Relaxed structures: Im-3m Mo(110) on P42/mnm MgF2(100)

2 cells of Mo(110) on 1 of MgF2(100), with [001] along [001]; the film is strained by +3.0% and −3.9% in the plane and +0.4% along its normal. The learned potential PET-MAD placed the film on the substrate, for up to three pairs of terminations. DFT then relaxed up to 6 Å on each side of the interface, with the rest of the substrate held and the rest of the film rigid, and the same atoms of each slab alone.

The interface (16 F, 8 Mg and 12 Mo atoms), relaxed in r2SCAN+rVV10:
36
Lattice="3.0267 0 0 0 4.5863 0 0 0 44.8" pbc="T T F"
F 3.026 1.638 6.937
Mg 1.513 2.237 7.919
F 3.026 3.308 8.766
F 1.513 0.953 9.379
Mg 3.026 0.003 10.257
F 1.513 3.659 11.145
F 0 1.375 11.666
Mg 1.513 2.293 12.567
F 0 3.198 13.472
F 1.513 0.905 13.955
Mg 0 0 14.86
F 1.513 3.682 15.765
F 0 1.388 16.248
Mg 1.513 2.293 17.153
F 0 3.198 18.058
F 1.513 0.905 18.541
Mg 0 0 19.446
F 1.513 3.654 20.326
F 0 1.356 20.896
Mg 1.513 2.316 21.766
F 0 3.296 22.589
F 1.513 1.022 23.275
Mg 0 4.581 24.08
F 1.513 3.589 24.825
Mo 1.514 3.98 27.046
Mo 0 1.679 27.162
Mo 1.514 1.688 29.235
Mo 0.001 3.99 29.247
Mo 0.001 1.694 31.47
Mo 1.514 3.982 31.468
Mo 1.514 1.691 33.695
Mo 0.001 3.984 33.695
Mo 0.004 1.691 35.934
Mo 1.517 3.984 35.934
Mo 1.518 1.69 38.049
Mo 0.005 3.984 38.049

The slab of P42/mnm MgF2(100) alone (16 F and 8 Mg atoms), relaxed in r2SCAN+rVV10:
24
Lattice="3.0267 0 0 0 4.5863 0 0 0 32" pbc="T T F"
F 3.026 1.638 6.931
Mg 1.513 2.237 7.913
F 3.026 3.308 8.76
F 1.513 0.953 9.373
Mg 3.026 0.003 10.251
F 1.513 3.659 11.139
F 0 1.375 11.66
Mg 1.513 2.293 12.561
F 0 3.198 13.466
F 1.513 0.905 13.949
Mg 0 0 14.854
F 1.513 3.682 15.759
F 0 1.388 16.242
Mg 1.513 2.293 17.147
F 0 3.198 18.052
F 1.513 0.905 18.535
Mg 0 0 19.44
F 1.513 3.663 20.334
F 0 1.368 20.865
Mg 1.513 2.299 21.758
F 0 3.252 22.625
F 1.513 1.018 23.245
Mg 0 4.53 24.089
F 1.513 3.911 25.049

The strained slab of Im-3m Mo(110) alone (12 Mo atoms), relaxed in r2SCAN+rVV10:
12
Lattice="3.0267 0 0 0 4.5863 0 0 0 24" pbc="T T F"
Mo 3.018 1.994 6.54
Mo 1.504 4.288 6.54
Mo 1.504 1.995 8.647
Mo 3.017 4.288 8.647
Mo 3.017 1.994 10.882
Mo 1.504 4.287 10.882
Mo 1.504 1.995 13.105
Mo 3.017 4.288 13.105
Mo 3.02 1.994 15.344
Mo 1.507 4.288 15.344
Mo 1.508 1.994 17.459
Mo 3.021 4.287 17.459
